Relaxed surfaces of TlTe13In6Cu3Si (P1)

Miller indices refer to the conventional cell with roughly a = 9.4 Å, b = 9.7 Å, c = 9.8 Å, alpha = 72.7°, beta = 71.8°, gamma = 73.5°. A slab's termination, or an adsorbate's site, needn't be the most stable one. Unless it was free, the lattice is the bulk crystal's, which may come from another functional.

A (110) slab (6 Cu, 12 In, 2 Si, 26 Te and 2 Tl atoms), relaxed in r2SCAN+rVV10 with the first 18 atoms held:
48
Lattice="9.7869 0 0 0.0518 11.4017 0 0 0 28.228" pbc="T T F"
In 5.836 7.558 11.54
Te 1.628 4.32 11.831
Cu 4.796 0.024 12.422
Te 1.046 8.156 12.603
Te 5.92 2.372 12.787
In 8.795 10.044 13.284
In 3.897 4.102 13.491
Te 9.686 1.178 13.978
Te 4.878 6.674 13.971
Tl 7.841 4.881 14.25
Cu 2.853 8.255 14.437
Te 3.671 10.651 14.531
Cu 1.928 0.852 15.536
Te 7.688 8.719 15.558
Te 2.807 3.251 15.959
Te 1.749 7.047 16.41
In 5.653 10.537 16.384
Te 6.707 1.795 16.54
Te 0.866 5.276 7.24
Te 4.832 3.516 8.294
Tl 5.531 0.263 8.471
Te 0.084 9.2 8.741
Cu 9.148 4.193 8.899
Cu 9.435 6.694 8.962
Te 8.655 1.755 9.289
In 2.698 5.041 9.257
Te 3.827 7.718 9.519
In 6.672 3.521 10.341
Si 1.835 9.146 10.404
Te 2.946 0.036 10.588
Te 8.029 5.901 10.957
In 0.76 1.652 11.359
Te 6.786 10.159 11.366
Si 4.791 3.192 17.521
Te 5.846 5.534 17.489
In 9.797 8.93 17.47
Te 1.079 0.02 17.861
Te 9.512 4.094 18.32
In 3.693 7.145 18.412
In 8.643 1.472 18.689
Cu 7.849 5.847 18.93
Te 4.504 9.829 18.896
Te 4.069 2.317 19.733
In 2.079 4.246 19.706
Te 8.875 7.846 19.986
In 7.019 9.826 20.086
Te 2.784 6.541 20.962
Te 7.537 0.854 21.14

A (110) slab (12 Cu, 24 In, 4 Si, 52 Te and 4 Tl atoms), relaxed in r2SCAN+rVV10 with the first 34 atoms held:
96
Lattice="11.4018 0 0 -0.0888 19.5735 0 0 0 28.5001" pbc="T T F"
Te 10.271 1.29 11.644
Te 10.226 11.077 11.644
Cu 5.945 7.89 12.235
Cu 5.9 17.676 12.235
Te 2.702 1.89 12.416
Te 2.658 11.677 12.416
Te 8.298 6.776 12.6
Te 8.253 16.563 12.6
In 4.581 3.937 13.097
In 4.537 13.723 13.097
In 10.019 8.807 13.304
In 9.975 18.594 13.304
Te 7.121 3.005 13.791
Te 1.193 7.838 13.784
Te 7.077 12.792 13.791
Te 1.148 17.624 13.784
Tl 10.815 4.867 14.063
Tl 10.771 14.654 14.063
Cu 2.809 0.083 14.25
Te 5.165 9.063 14.344
Cu 2.765 9.87 14.25
Te 5.12 18.849 14.344
Cu 6.804 0.974 15.349
Cu 6.76 10.761 15.349
Te 3.251 5.037 15.371
Te 3.206 14.824 15.371
Te 9.207 0.107 15.772
Te 9.163 9.893 15.772
Te 1.597 1.182 16.223
In 5.059 7.08 16.197
Te 1.552 10.969 16.223
In 5.015 16.867 16.197
Te 7.724 5.987 16.353
Te 7.68 15.774 16.353
Te 11.277 11.921 7.207
Te 10.425 2.632 7.706
Te 9.34 7.947 8.136
Te 9.232 17.79 8.056
Te 3.489 2.833 8.433
Te 3.73 12.673 8.598
Cu 1.067 3.308 8.934
Cu 1.268 13.133 8.917
Cu 10.195 13.389 8.913
Te 8.12 3.771 8.971
In 10.867 0.179 9.142
In 10.966 9.928 9.111
Te 7.679 13.747 9.09
Te 2.1 18.795 9.241
Te 2.279 8.943 9.28
In 9.49 6.089 10.129
In 9.24 15.914 10.058
Si 3.66 1.141 10.184
Te 5.976 9.678 10.329
Si 3.718 10.875 10.252
Te 5.838 19.492 10.267
Te 0.318 14.619 10.781
Te 0.462 4.815 10.89
Te 4.64 15.738 11.142
In 7.574 1.987 11.2
Te 4.744 5.912 11.153
In 7.533 11.863 11.172
In 2.167 6.99 11.308
In 2.065 16.803 11.274
In 3.428 2.97 17.255
Te 0.077 6.865 17.287
Si 9.132 7.917 17.33
In 3.35 12.813 17.327
Si 9.048 17.705 17.325
Te -0.007 16.714 17.457
Te 5.957 1.91 17.635
Te 5.862 11.636 17.667
Te 10.075 3.192 18.076
Te 9.961 12.983 18.078
In 1.683 9.016 18.187
In 1.938 18.705 18.164
In 7.495 4.085 18.523
In 7.322 13.867 18.551
Cu 0.37 4.869 18.736
Te 4.383 8.224 18.73
Cu 0.27 14.618 18.796
Te 4.52 17.778 18.776
In 10.656 0.654 19.134
Te 8.064 18.719 19.438
In 10.252 10.678 19.503
Te 8.333 8.647 19.574
Te 2.485 13.952 19.737
Te 2.395 3.886 19.81
In 4.395 5.726 19.928
Cu 7.478 16.552 20.382
Tl 4.699 1.105 20.605
Te 1.436 0.06 20.762
Te 1.12 9.848 20.791
Tl 4.281 11.528 20.766
Te 6.75 4.974 21.038
Te 6.669 14.422 21.18
In 3.93 16.101 21.331

A (101) slab (6 Cu, 12 In, 2 Si, 26 Te and 2 Tl atoms), relaxed in r2SCAN+rVV10 with the first 19 atoms held:
48
Lattice="9.6659 0 0 0.2526 11.2425 0 0 0 28.7134" pbc="T T F"
Te 6.754 8.014 11.58
Tl 5.006 0.361 11.824
Te 1.889 2.164 11.841
Cu 9.578 3.769 12.445
Te 0.669 6.19 12.45
Cu 8.668 7.893 13.319
Te 4.649 4.34 13.552
Te 9.239 10.355 13.697
In 2.68 6.248 14.274
Te 3.802 8.864 14.439
Te 8.669 2.898 14.708
In 6.668 4.743 15.479
In 1.655 10.372 15.567
Te 2.676 1.686 15.724
Te 7.822 7.232 15.718
Te 6.344 0.183 16.428
Si 0.75 3.107 16.518
In 5.664 8.809 16.561
Te 1.483 5.564 16.808
Te 0.72 2.692 7.296
Te 6.132 8.23 7.453
Te 9.685 7.091 8.414
Te 4.93 1.341 8.524
In 4.391 10.006 8.634
In 9.08 4.436 8.882
In 2.684 2.831 9.244
Te 3.703 5.446 9.154
Si 7.786 8.524 9.316
Te 8.592 10.889 9.272
Cu 1.812 6.794 10.247
Te 2.911 9.119 10.752
Te 7.544 3.371 10.876
In 5.665 5.454 11.112
In 0.864 10.983 11.275
Cu 4.385 1.581 17.699
Te 5.643 3.887 18.032
Te 1.032 9.219 18.003
In 8.78 11.197 18.339
Te 9.247 2.672 18.694
In 3.549 5.531 18.823
Te 4.833 8.121 19.116
Cu 3.176 10.062 19.094
Tl 8.81 6.497 19.195
In 5.632 11.209 19.575
Te 3.014 1.173 20.026
Cu 1.614 3.315 20.012
Te 7.876 10.611 20.899
Te 1.965 5.511 21.041

A (010) slab (6 Cu, 12 In, 2 Si, 26 Te and 2 Tl atoms), relaxed in r2SCAN+rVV10 with the first 25 atoms held:
48
Lattice="9.3755 0 0 -3.0518 9.2989 0 0 0 31.9798" pbc="T T F"
In 6.301 2.272 11.493
Te 6.522 7.081 11.711
Cu 2.639 4.017 12.109
Te 2.207 9.087 12.427
Te 2.001 1.676 13.075
In 4.404 7.609 13.407
Te 7.387 3.788 13.63
Te 3.077 5.323 14.271
Tl -0.958 7.888 14.665
In -0.159 2.001 14.817
In 5.207 3.951 15.461
Te 5.261 8.874 15.756
Te 4.37 1.34 16.224
Te 0.862 3.483 16.999
Cu 6.324 0.105 17.391
Te 6.638 5.361 17.429
Te 2.325 7.056 17.737
Si 2.636 1.977 17.978
Te -1.382 8.942 18.507
Cu -1.123 3.756 18.639
In 4.349 5.603 19.011
Te 7.093 1.595 19.294
In 0.671 7.51 19.913
Te 3.376 3.139 20.09
In 9.039 0.148 20.517
Te 1.85 4.316 7.572
Te 7.409 5.643 7.911
Te 3.4 6.749 8.204
Te 2.635 0.049 8.685
Cu 2.999 2.507 8.829
Si -0.245 4.441 9.115
Te 8.309 1.948 9.472
Cu 5.443 5.987 9.544
In 1.465 7.706 10.019
Te 4.424 3.81 10.379
In 0.884 0.385 10.85
Te 0.556 5.346 11.335
Te -0.189 4.957 20.731
Cu 5.404 1.93 21.169
Te 5.009 6.95 21.472
Te 1.685 8.872 22.136
In 7.117 5.336 22.558
Te 0.577 1.616 22.791
Tl 1.928 5.529 23.214
Te 5.688 3.168 23.41
In -0.787 8.844 23.374
In 7.259 0.695 24.226
Te -1.14 6.596 24.835

A (01-1) slab (6 Cu, 12 In, 2 Si, 26 Te and 2 Tl atoms), relaxed in r2SCAN+rVV10 with the first 18 atoms held:
48
Lattice="9.3755 0 0 3.5863 14.5571 0 0 0 26.443" pbc="T T F"
Tl 8.732 0.704 11.069
Cu 2.778 9.555 11.626
Te 8.639 4.112 11.735
Te 10.539 11.566 11.672
Cu 9.277 6.548 12.428
Te 7.277 8.172 12.382
Te 5.576 0.801 12.536
Te 6.226 12.704 12.964
In 8.25 10.774 13.063
In 6.48 3.287 13.303
Te 4.65 5.425 13.479
Te 1.633 1.897 13.997
Te 3.784 9.199 14.015
Cu 3.587 0.204 14.147
Te 11.895 13.707 14.737
Te 9.715 6.233 14.934
In 2.47 4.418 15.017
In 4.571 11.712 14.953
Te 9.936 5.034 7.648
Te 7 1.776 8.327
Te 8.219 9.076 8.336
Cu 9.778 7.141 8.812
Te 7.123 13.569 8.776
Te 5.579 6.299 8.973
In 7.687 4.336 9.136
In 8.671 11.555 9.614
In 4.74 1.302 9.857
Te 2.52 3.033 9.866
Te 4.626 10.221 9.917
Si 6.371 8.531 10.039
In 3.6 5.386 10.83
Te 11.076 7.407 10.932
In 11.041 8.56 15.69
Si 9.301 1.292 15.806
Te 8.877 10.372 15.803
Te 7.528 3.129 15.941
Tl 5.397 7.31 16.518
Te 4.352 0.194 16.575
In 9.944 12.887 16.699
Cu 5.249 2.494 16.768
Te 3.786 4.402 17.459
Te 5.61 11.409 17.565
Cu 5.833 13.89 17.599
Te 0.58 1.1 18.168
In 10.115 4.335 18.298
Te 2.664 8.084 18.282
In 3.08 10.782 18.502
Te 10.652 12.575 19.353

A (01-1) slab (6 Cu, 12 In, 2 Si, 26 Te and 2 Tl atoms), relaxed in r2SCAN+rVV10 with the first 18 atoms held:
48
Lattice="9.3755 0 0 3.5863 14.5571 0 0 0 26.443" pbc="T T F"
Tl 8.732 0.704 11.069
Cu 2.778 9.555 11.626
Te 8.639 4.112 11.735
Te 10.539 11.566 11.672
Cu 9.277 6.548 12.428
Te 7.277 8.172 12.382
Te 5.576 0.801 12.536
Te 6.226 12.704 12.964
In 8.25 10.774 13.063
In 6.48 3.287 13.303
Te 4.65 5.425 13.479
Te 1.633 1.897 13.997
Te 3.784 9.199 14.015
Cu 3.587 0.204 14.147
Te 11.895 13.707 14.737
Te 9.715 6.233 14.934
In 2.47 4.418 15.017
In 4.571 11.712 14.953
Te 9.883 5.091 7.596
Te 7.007 1.778 8.342
Te 8.197 9.102 8.327
Cu 9.765 7.181 8.804
Te 7.12 13.578 8.776
Te 5.573 6.301 8.977
In 7.696 4.348 9.126
In 8.666 11.568 9.616
In 4.739 1.311 9.862
Te 2.525 3.023 9.869
Te 4.608 10.213 9.919
Si 6.367 8.53 10.037
In 3.591 5.378 10.824
Te 11.073 7.406 10.921
In 11.044 8.558 15.692
Si 9.303 1.291 15.806
Te 8.88 10.372 15.804
Te 7.526 3.124 15.944
Tl 5.402 7.3 16.504
Te 4.353 0.193 16.574
In 9.946 12.886 16.696
Cu 5.246 2.496 16.775
Te 3.778 4.398 17.466
Te 5.616 11.411 17.565
Cu 5.833 13.893 17.604
Te 0.587 1.106 18.17
In 10.11 4.347 18.296
Te 2.673 8.085 18.283
In 3.085 10.784 18.502
Te 10.661 12.583 19.35

A (011) slab (6 Cu, 12 In, 2 Si, 26 Te and 2 Tl atoms), relaxed in r2SCAN+rVV10 with the first 18 atoms held:
48
Lattice="9.3755 0 0 -0.3145 11.5283 0 0 0 28.4469" pbc="T T F"
Te 3.914 5.088 11.591
Te 7.996 10.737 11.637
Cu 1.929 6.541 12.398
Te 7.422 3.147 12.785
Te 2.935 8.929 12.761
Si 5.688 4.917 13.378
In 0.818 10.585 13.404
Te 6.428 7.293 13.783
Te 1.989 1.683 13.876
Tl 5.145 0.215 13.968
Cu 0 3.292 14.479
Te 0.77 5.709 14.496
Cu 8.428 7.334 15.407
Te 4.722 3.878 15.534
Te 8.866 9.839 15.731
In 2.715 5.766 16.39
Te 8.429 2.102 16.532
Te 3.801 8.381 16.534
Te 7.413 0.41 7.121
Te 1.535 9.735 8.039
Te 6.221 4.093 8.372
Cu 6.068 1.674 8.783
Cu 5.776 10.7 8.835
Te 5.517 8.189 9.082
In -0.303 11.482 9.066
Te 1.011 2.621 9.205
In 3.308 9.667 10.102
In 8.224 4.176 10.233
Te 0.268 6.581 10.407
Te 4.849 0.684 10.752
In 7.384 8.001 11.181
In 2.767 2.505 11.347
Te 3.206 0.787 17.522
In 6.777 4.04 17.566
In 1.558 9.805 17.645
Te 7.72 6.63 17.785
In 1.006 2.14 18.572
In 5.617 8.314 18.69
Te 6.721 10.861 18.77
Te 1.696 4.97 18.934
Cu 5.171 0.991 19.041
In 4.196 5.08 20.145
Te 6.043 3.067 20.158
Te 0.787 9.113 20.225
Tl 8.373 6.409 20.945
Si 8.194 10.66 20.926
Te 0.084 1.514 21.085
Te 4.921 7.464 21.247

A (1-10) slab (6 Cu, 12 In, 2 Si, 26 Te and 2 Tl atoms), relaxed in r2SCAN+rVV10 with the first 17 atoms held:
48
Lattice="9.7869 0 0 3.9915 14.1093 0 0 0 25.9997" pbc="T T F"
Tl 8.909 0.449 11.116
In 3.798 5.369 11.148
Te 11.602 7.225 11.195
Te 10.996 11.238 11.85
Cu 2.992 9.361 11.893
Te 9.084 3.916 12.074
Cu 9.911 6.279 12.833
Te 5.946 0.792 12.897
Te 7.882 7.847 13.103
Te 6.808 12.478 13.359
In 8.776 10.489 13.465
In 6.904 3.254 13.692
Te 4.903 5.309 13.812
Te 2.114 2.213 14.329
Te 4.116 9.081 14.253
Cu 3.921 0.384 14.494
Te 12.748 13.39 14.998
Te 2.943 7.414 6.881
Te 9.329 5.426 7.571
Te 11.707 11.817 8.06
In 2.174 5.073 8.205
Te 7.183 1.711 8.542
Te 8.845 9.194 8.625
Cu 10.68 7.441 8.758
In 2.971 9.336 8.921
Te 5.815 6.076 9.314
Te 7.859 12.907 9.428
In 7.882 4.168 9.608
Si 9.797 11.352 9.581
Te 2.743 2.991 10.051
In 5.079 1.177 10.237
In 6.925 8.37 10.542
Te 4.991 10.373 10.503
Te 10.708 5.829 15.249
Si 3.027 4.355 15.336
In 11.548 8.445 15.381
In 5.108 11.548 15.422
Te 7.716 3.404 16.344
Te 9.48 10.071 16.257
In 9.892 1.587 16.378
Tl 6.239 7.459 16.39
In 10.423 12.801 16.394
Cu 5.423 2.525 16.972
Te 4.362 0.27 17.124
Te 4.029 4.576 17.543
Te 5.953 10.67 17.833
Cu 6.213 13.156 17.938
Te 1.079 1.063 18.81
